Relaxed structures: amorphous Si90Mg10 oxynitride with 16% N

A learned potential made each cell by melting and quenching, and DFT then relaxed it at 0 K.

A cell of the glass, with its volume free (Mg4N10O53Si32), relaxed in r2SCAN+rVV10:
99
Lattice="10.8146 0 0 0 10.8146 0 0 0 10.8146" pbc="T T T"
O 9.962 2.112 0.151
N 4.426 3.564 0.278
O 6.19 9.571 0.549
O 9.731 4.787 0.845
Si 0.446 5.266 0.757
O 2.245 10.682 0.865
Si 6.853 8.228 1.145
N 6.859 4.818 1.213
O 0.703 6.692 1.455
N 8.993 0.463 1.604
O 1.436 4.267 1.552
Si 9.728 2.034 1.795
Si 8.466 4.648 1.852
O 5.817 7.248 1.935
Si 4.351 3.379 1.958
O 2.47 8.439 2.133
O 8 8.796 2.128
Si 2.471 10.057 2.323
O 8.629 3.093 2.357
Si 5.868 5.685 2.431
O 3.042 2.547 2.465
O 4.421 4.945 2.506
O 0.289 2.244 2.648
O 5.657 2.672 2.672
Si 1.42 7.366 2.743
Si 8.169 10.284 2.738
Si 1.59 3.211 2.784
O 3.95 10.479 2.863
O 8.772 5.741 3.033
N 6.642 0.141 3.213
O 1.248 10.524 3.32
O 0.311 8.138 3.637
Si 6.395 1.756 3.74
O 2.237 6.367 3.727
O 6.479 5.568 3.933
Si 5.176 10.37 3.901
O 8.993 10.271 4.127
O 1.766 3.888 4.246
Si 7.924 6.271 4.369
Si 0.847 9.422 4.506
O 5.118 1.177 4.742
O 7.47 2.407 4.727
O 7.691 7.79 4.707
O 2.385 9.075 4.938
Si 1.93 5.355 4.954
N 5.031 9.338 5.181
O 9.838 3.468 5.504
O 0.443 5.703 5.488
O 8.603 5.641 5.723
Si 9.304 10.342 5.713
Si 8.639 2.471 5.88
N 10.799 9.655 5.928
O 3.706 2.872 6.018
Si 3.551 9.513 5.957
O 9.367 1.084 6.095
Si 10 4.946 6.149
Mg 6.496 8.312 6.079
Si 4.456 1.479 6.249
N 3.108 5.499 6.274
O 3.456 0.254 6.516
O 8.059 9.893 6.78
Si 3.909 4.124 7.034
Si 3.679 6.871 7.189
N 5.343 7.047 7.245
O 7.941 2.881 7.278
N 5.633 4.359 7.317
N 3.087 8.511 7.258
O 5.599 1.688 7.394
Mg 0.797 8.815 7.527
O 10.266 4.794 7.755
Si 6.476 3.003 7.924
O 0.776 7.015 7.946
Si 6.047 5.838 8.129
O 7.612 6.203 8.401
Si 7.943 9.935 8.441
O 3.299 3.725 8.478
O 6.373 9.754 8.714
Si 0.115 5.876 8.778
O 8.787 8.599 8.808
O 3.203 6.749 8.895
Si 3.102 8.408 8.986
O 8.475 0.321 9.419
O 1.986 1.094 9.403
Si 8.395 7.157 9.449
O 1.746 9.208 9.398
O 6.693 3.219 9.543
Mg 3.6 2.077 9.734
O 5.468 5.533 9.696
O 9.789 6.465 9.775
Mg 3.262 5.021 9.926
O 4.261 8.936 9.91
O 1.072 5.216 10.022
Si 5.41 10.089 10.029
O 4.91 0.743 10.063
Si 1.513 10.671 10.233
O 10.726 10.434 10.412
Si 5.944 4.223 10.628
Si 9.461 0.557 10.716
O 7.544 7.377 10.781

A cell of the glass, with its volume free (Mg4N10O53Si32), relaxed in r2SCAN+rVV10:
99
Lattice="10.7358 0 0 0 10.7358 0 0 0 10.7358" pbc="T T T"
O 2.347 2.226 0.336
O 9.838 0.278 0.367
Si 5.95 9.022 0.664
O 4.901 2.343 0.904
O 0.873 9.241 1.03
O 6.486 4.273 1.543
O 4.047 6.343 1.481
N 6.432 7.659 1.543
Mg 0.147 5.832 1.616
Si 1.741 2.784 1.684
Mg 7.744 5.925 1.674
O 5.698 10.282 1.71
N 0.13 2.421 1.818
Si 9.947 0.982 1.86
O 1.816 4.491 1.926
O 9.335 4.698 1.99
Si 5.449 3.189 2.182
Si 5.098 7.182 2.432
O 10.395 7.505 2.389
O 8.703 1.889 2.542
Si 0.354 8.923 2.593
Si 9.644 3.291 2.689
O 2.538 2.019 2.889
O 4.194 4.051 2.943
O 4.188 8.409 3.049
N 10.239 10.425 2.964
Si 6.159 0.119 3.169
N 5.978 1.919 3.257
Si 2.823 4.889 3.259
O 2.582 6.446 3.649
O 1.637 8.906 3.576
O 5.366 6.225 3.717
O 7.881 6.699 3.665
N 7.548 9.874 3.664
Si 2.914 8.017 3.966
O 10.063 3.653 4.225
Si 7.856 8.265 4.342
Si 9.126 10.274 4.26
Si 2.511 2.472 4.445
O 5.294 0.062 4.616
N 1.977 4.093 4.55
Si 6.64 6.178 4.7
O 9.366 8.716 4.798
Si 5.387 1.705 4.868
O 1.455 1.542 5.231
O 3.937 2.342 5.16
Si 0.41 4.333 5.235
O 6.66 4.737 5.35
O 3.262 8.316 5.512
O 9.161 0.491 5.579
O 0.06 5.914 5.583
N 6.841 7.648 5.579
O 6.331 2.238 6.065
O 3.234 0.108 6.531
O 8.525 3.567 6.574
Si 6.916 3.677 6.61
Si 1.873 0.988 6.69
O 0.278 3.669 6.725
Si 3.665 9.309 6.717
Si 9.651 0.307 7.123
Si 0.022 6.554 7.071
Si 6.143 7.846 7.106
O 0.109 8.162 7.061
N 0.606 10.666 7.098
O 5.159 6.575 7.205
O 5.181 9.166 7.212
O 3.734 4.427 7.481
Si 9.702 3.228 7.583
O 2.124 2.186 7.729
Si 1.022 9.226 7.816
O 9.621 1.675 7.94
O 1.349 6.163 7.919
O 9.476 6.206 8.01
O 2.627 8.869 7.954
O 8.724 10.054 8.041
N 6.425 4.236 8.086
Si 5.06 5.212 8.117
O 7.25 7.944 8.292
Si 3.01 3.343 8.435
O 9.64 3.896 9.058
Si 8.01 9.079 9.154
O 4.143 2.544 9.25
O 0.826 9.481 9.422
O 2.073 4.24 9.46
Si 9.405 5.447 9.465
Si 1.579 5.757 9.452
N 4.905 5.623 9.737
O 9.271 8.614 10.127
Mg 2.814 9.283 10.122
Mg 6.526 4.475 10.205
O 2.505 6.895 10.191
O 6.908 9.632 10.214
O 0.122 5.857 10.277
O 3.734 0.15 10.365
O 8.161 5.677 10.413
Si 3.833 1.696 10.607
Si 4.127 6.717 10.633
O 4.536 8.371 10.619
Si 10.475 9.588 10.635

A cell of the glass, with its volume free (Mg4N10O53Si32), relaxed in r2SCAN+rVV10:
99
Lattice="10.9993 0 0 0 10.9993 0 0 0 10.9993" pbc="T T T"
Si 6.869 7.844 0.025
O 10.98 4.028 0.169
Si 10.151 2.648 0.566
N 8.442 2.523 0.687
O 0.876 8.66 0.665
Si 6.982 3.382 0.861
O 8.152 7.476 0.951
O 5.564 8.137 0.963
Si 3.58 5.41 1.073
O 3.37 9.611 1.128
O 8.573 10.937 1.138
O 3.295 3.735 1.178
Si 4.084 2.243 1.324
O 5.969 10.619 1.321
O 5.7 2.579 1.463
O 2.099 5.878 1.532
Si 4.873 9.441 1.632
Si 1.813 9.451 1.628
Mg 1.337 4.093 1.814
O 7.258 4.649 1.845
O 0.038 2.317 1.866
Mg 0.592 7.173 1.851
O 4.854 5.683 2.084
Si 7.359 10.651 2.156
O 1.265 10.881 2.178
Si 8.341 7.713 2.513
N 3.491 1.414 2.663
Si 6.263 5.375 2.916
O 9.906 7.745 2.888
O 7.868 9.276 2.875
O 1.758 8.467 2.992
Si 2.064 0.766 3.301
O 7.046 0.759 3.333
O 4.881 9.521 3.255
Si 10.793 2.624 3.485
N 0.166 4.231 3.497
N 7.232 6.752 3.471
O 9.322 2.119 3.884
Mg 4.918 0.957 4.078
O 0.978 1.706 4.076
O 5.955 4.364 4.141
Mg 9.925 9.409 4.117
O 1.531 6.316 4.28
Si 1.974 7.86 4.507
O 2.268 10.668 4.528
Si 8.127 1.258 4.556
Si 0.463 5.208 4.788
Si 4.701 9.045 4.82
Si 7.225 7.395 5.063
N 3.501 7.989 5.1
O 6.336 8.805 5.189
N 8.728 10.823 5.181
O 7.147 2.292 5.323
O 10.117 6.007 5.289
O 0.413 8.388 5.273
Si 5.827 3.291 5.387
N 4.435 2.398 5.465
O 4.511 10.542 5.569
N 8.678 8.175 5.66
O 6.431 6.425 6.019
Si 10.215 7.44 6.011
Si 2.901 10.762 6.019
O 1.056 4.554 6.141
Si 7.906 9.732 6.156
O 2.487 1.162 6.677
O 5.825 4.05 6.8
Si 3.622 2.321 6.949
O 2.547 9.613 7.075
Si 6.062 5.537 7.285
Si 1.608 4.622 7.646
O 10.566 7.22 7.571
N 7.198 9.948 7.552
O 2.857 3.61 7.651
O 7.414 5.402 8.141
O 4.803 6.071 8.103
O 4.42 1.714 8.255
N 2.068 6.179 8.294
O 0.284 4.247 8.592
Si 0.719 7.208 8.725
Si 2.58 9.357 8.677
Si 3.595 6.564 9.043
O 1.125 8.726 8.99
O 3.648 8.196 9.124
Si 6.895 10.305 9.097
O 2.834 10.774 9.382
Si 4.154 0.729 9.506
O 5.382 10.693 9.542
O 7.795 0.584 9.642
Si 7.411 5.181 9.719
Si 10.562 4.948 9.856
O 8.977 4.957 10.023
O 0.059 6.474 10.042
O 7.272 9.061 10.096
O 6.626 6.471 10.263
O 6.603 3.929 10.363
O 10.241 1.371 10.545
O 3.807 5.894 10.531
Si 8.672 0.977 10.885
O 3.923 1.556 10.872
